Relaxed structures from a DFT study of these cases:
- perovskite SrTiO3 with 2 Y for Sr and 2 Al for Ti in 8 formula units; one quasi-random cell, stress-free
- perovskite YAlO3; stress-free

They can include metastable forms, forms that only their symmetry keeps from distorting, and reference structures, such as a clean host or a free molecule. Many lattices were held, and may come from another functional. Learned potentials proposed many of the starting structures, and made any amorphous part.

A crystal, started in the perovskite structure (AlSr3Ti3YO12), loosely relaxed in PBEsol with the lattice free:
{"group": "Cc", "cell": {"a": 10.876, "b": 10.921, "c": 7.626, "beta": 90.01}, "sites": [["Al", "4a", 0.2503, 0.5, 0.2503], ["O", "4a", 0.0135, 0.2048, 0.0004], ["O", "4a", 0.1213, 0.1166, 0.3012], ["O", "4a", 0.1217, 0.117, 0.7001], ["O", "4a", 0.1276, 0.3733, 0.7665], ["O", "4a", 0.1279, 0.3729, 0.2341], ["O", "4a", 0.256, 0.0357, 0.0008], ["O", "4a", 0.2608, 0.4851, 0.5003], ["O", "4a", 0.3762, 0.1294, 0.2854], ["O", "4a", 0.3766, 0.129, 0.7158], ["O", "4a", 0.381, 0.3827, 0.7712], ["O", "4a", 0.3815, 0.3831, 0.2295], ["O", "4a", 0.4916, 0.2305, 0.0004], ["Sr", "4a", 0.0037, 0.4975, 0.5001], ["Sr", "4a", 0.2481, 0.2562, 0.5003], ["Sr", "4a", 0.2523, 0.2599, 0.0001], ["Ti", "4a", 0.0003, 0.2512, 0.7514], ["Ti", "4a", 0.0003, 0.2512, 0.249], ["Ti", "4a", 0.2448, 0.0001, 0.2495], ["Y", "4a", 0.4799, 0.4929, 0]]}

A crystal, started in the perovskite structure (2 Al, 24 O, 6 Sr, 6 Ti and 2 Y atoms), relaxed in PBEsol with the lattice free:
40
Lattice="7.6935 -0.0105 0.0055 -0.0106 7.6904 -0.0001 0.0055 -0.0001 7.6645" pbc="T T T"
O 5.571 5.523 0.006
O 0.055 6.125 1.537
O 5.468 7.659 1.565
O 1.701 3.828 1.737
O 3.841 2.102 1.794
O 7.686 1.54 1.891
Ti 1.881 1.93 1.931
Ti 5.738 1.948 1.942
Ti 1.88 5.829 1.901
Ti 5.689 5.763 1.918
O 2.287 7.676 2.003
O 6.051 3.816 2.074
O 3.889 5.497 2.186
O 5.714 1.723 3.849
O 1.924 2.01 3.84
O 1.671 5.678 3.813
O 6.045 5.97 3.828
Sr 0.08 0.036 3.909
Sr 3.819 3.729 3.926
Sr 0.023 3.77 3.921
Sr 3.879 7.678 3.893
O 3.873 5.669 5.483
O 5.867 3.816 5.597
O 2.09 -0.003 5.652
O 7.676 1.72 5.792
Al 1.895 1.905 5.769
Al 5.745 1.91 5.764
Ti 5.723 5.722 5.763
Ti 1.907 5.797 5.786
O 3.831 1.938 5.904
O 1.818 3.836 5.892
O 5.619 -0.002 6.095
O 0.021 5.996 6.097
Y 3.726 0.216 7.592
Y 7.447 0.188 7.599
Sr 3.773 3.834 7.625
Sr 7.608 3.845 7.622
O 1.845 1.618 7.652
O 5.863 2.024 7.665
O 2.384 5.97 7.66

A crystal, started in the perovskite structure (2 Al, 24 O, 6 Sr, 6 Ti and 2 Y atoms), relaxed in r2SCAN+rVV10 with the lattice free:
40
Lattice="7.6928 -0.0038 0.0077 -0.0037 7.6981 -0.0011 0.0077 -0.0011 7.6761" pbc="T T T"
O 5.548 5.575 0.007
O 0.052 6.128 1.546
O 5.467 7.676 1.61
O 3.844 2.115 1.827
O 1.7 3.836 1.762
O 7.69 1.558 1.879
Ti 1.894 1.93 1.938
Ti 5.744 1.95 1.945
Ti 1.888 5.828 1.901
Ti 5.694 5.774 1.92
O 2.282 7.686 1.99
O 6.048 3.827 2.054
O 3.886 5.51 2.187
O 1.678 5.697 3.824
O 6.044 5.956 3.837
Sr 0.067 0.04 3.911
Sr 3.882 0.009 3.897
O 5.736 1.752 3.861
O 1.921 1.996 3.852
Sr 3.82 3.741 3.934
Sr 0.017 3.772 3.928
O 3.873 5.712 5.504
O 5.845 3.822 5.633
O 2.047 0.002 5.691
O 7.683 1.761 5.813
Al 1.904 1.908 5.776
Al 5.752 1.917 5.774
Ti 5.734 5.735 5.771
Ti 1.915 5.795 5.785
O 3.838 1.913 5.89
O 1.847 3.834 5.884
O 5.659 0.008 6.072
O 0.022 5.966 6.102
Y 3.753 0.194 7.59
Y 7.501 0.188 7.593
Sr 3.79 3.825 7.635
Sr 7.622 3.838 7.635
O 1.874 1.651 7.662
O 5.843 2.006 7.675
O 2.365 5.962 7.674

A crystal, started in the perovskite structure (2 Al, 24 O, 6 Sr, 6 Ti and 2 Y atoms), relaxed in LDA with the lattice free:
40
Lattice="7.6142 -0.0068 0.0085 -0.0068 7.6213 -0.003 0.0085 -0.003 7.5996" pbc="T T T"
O 5.497 5.486 0.007
O 0.045 6.072 1.519
O 5.405 7.598 1.559
O 1.678 3.799 1.719
O 3.799 2.091 1.772
O 7.605 1.525 1.884
Ti 1.87 1.906 1.917
Ti 5.686 1.925 1.926
Ti 5.649 5.713 1.901
Ti 1.875 5.762 1.884
O 2.265 7.61 1.988
O 5.992 3.789 2.056
O 3.843 5.45 2.176
O 5.653 1.714 3.82
O 1.914 1.995 3.81
O 1.646 5.622 3.783
O 5.991 5.919 3.798
Sr 0.088 0.033 3.873
Sr 0.025 3.727 3.886
Sr 3.792 3.693 3.891
Sr 3.847 7.607 3.857
O 3.832 5.625 5.429
O 2.057 -0.002 5.604
O 5.804 3.783 5.554
O 7.6 1.717 5.734
Al 1.881 1.888 5.718
Al 5.69 1.894 5.716
Ti 1.9 5.737 5.729
Ti 5.679 5.677 5.714
O 1.807 3.798 5.843
O 3.793 1.916 5.858
O 5.568 0.002 6.042
O 0.019 5.934 6.053
Y 3.699 0.206 7.531
Y 7.397 0.187 7.533
O 1.818 1.599 7.586
O 5.81 2.006 7.601
Sr 3.743 3.797 7.559
Sr 7.535 3.812 7.558
O 2.363 5.916 7.596
